Relaxed crystal structures

OsVF6 (R-3), relaxed in r2SCAN+U:
{"group": "R-3", "cell": {"a": 5.051, "c": 14.037}, "sites": [["V", "3a", 0, 0, 0], ["Os", "3b", 0, 0, 0.5], ["F", "18f", 0.0347, 0.3393, 0.0838]]}

CsVF3 (R-3m), relaxed in r2SCAN+U:
{"group": "R-3m", "cell": {"a": 6.241, "c": 22.913}, "sites": [["Cs", "3a", 0, 0, 0], ["Cs", "6c", 0, 0, 0.2152], ["V", "3b", 0, 0, 0.5], ["V", "6c", 0, 0, 0.3802], ["F", "9e", 0.5, 0, 0], ["F", "18h", 0.1875, 0.8125, 0.1074]]}

LiNbVF6 (P42nm), relaxed in r2SCAN+U:
{"group": "P4_2nm", "cell": {"a": 4.784, "c": 9.625}, "sites": [["Li", "2a", 0, 0, 0], ["V", "2a", 0, 0, 0.3348], ["Nb", "2a", 0, 0, 0.6667], ["F", "4c", 0.2985, 0.2985, -0.0009], ["F", "4c", 0.3055, 0.3055, 0.3371], ["F", "4c", 0.3049, 0.3049, 0.6667]]}

RuVF8 (P-1), relaxed in r2SCAN+U:
{"group": "P-1", "cell": {"a": 5.417, "b": 4.961, "c": 5.375, "alpha": 90.1, "beta": 117.42, "gamma": 89.74}, "sites": [["V", "1a", 0, 0, 0], ["Ru", "1g", 0, 0.5, 0.5], ["F", "2i", 0.1095, 0.1754, 0.358], ["F", "2i", 0.1071, 0.3162, 0.8634], ["F", "2i", 0.3316, 0.8699, 0.1213], ["F", "2i", 0.3517, 0.6362, 0.632]]}

Cs2TiVF6 (P-3m1), relaxed in r2SCAN+U:
{"group": "P-3m1", "cell": {"a": 6.266, "c": 5.594}, "sites": [["V", "1a", 0, 0, 0], ["Ti", "1b", 0, 0, 0.5], ["Cs", "2d", "1/3", "2/3", 0.7696], ["F", "6i", 0.1452, 0.8548, 0.241]]}

RuVF6 (P-1), relaxed in r2SCAN+U:
{"group": "P-1", "cell": {"a": 4.957, "b": 5.031, "c": 5.349, "alpha": 62.97, "beta": 62.76, "gamma": 60.7}, "sites": [["Ru", "1a", 0, 0, 0], ["V", "1h", 0.5, 0.5, 0.5], ["F", "2i", 0.119, 0.7455, 0.7466], ["F", "2i", 0.2555, 0.6017, 0.2575], ["F", "2i", 0.3922, 0.111, 0.7515]]}

Rb2TiVF6 (C2/m), relaxed in r2SCAN+U:
{"group": "C2/m", "cell": {"a": 10.571, "b": 5.992, "c": 5.432, "beta": 97.27}, "sites": [["Rb", "4i", 0.3357, 0, 0.7379], ["Ti", "2a", 0, 0, 0], ["V", "2c", 0, 0, 0.5], ["F", "4i", 0.1533, 0, 0.2992], ["F", "8j", 0.0762, 0.2303, 0.7664]]}

Rb2TiVF6 (C2/m), relaxed in HSE06:
{"group": "C2/m", "cell": {"a": 10.888, "b": 6.106, "c": 5.457, "beta": 100.15}, "sites": [["Rb", "4i", 0.3352, 0, 0.7509], ["Ti", "2a", 0, 0, 0], ["V", "2c", 0, 0, 0.5], ["F", "4i", 0.1493, 0, 0.313], ["F", "8j", 0.074, 0.2246, 0.7754]]}
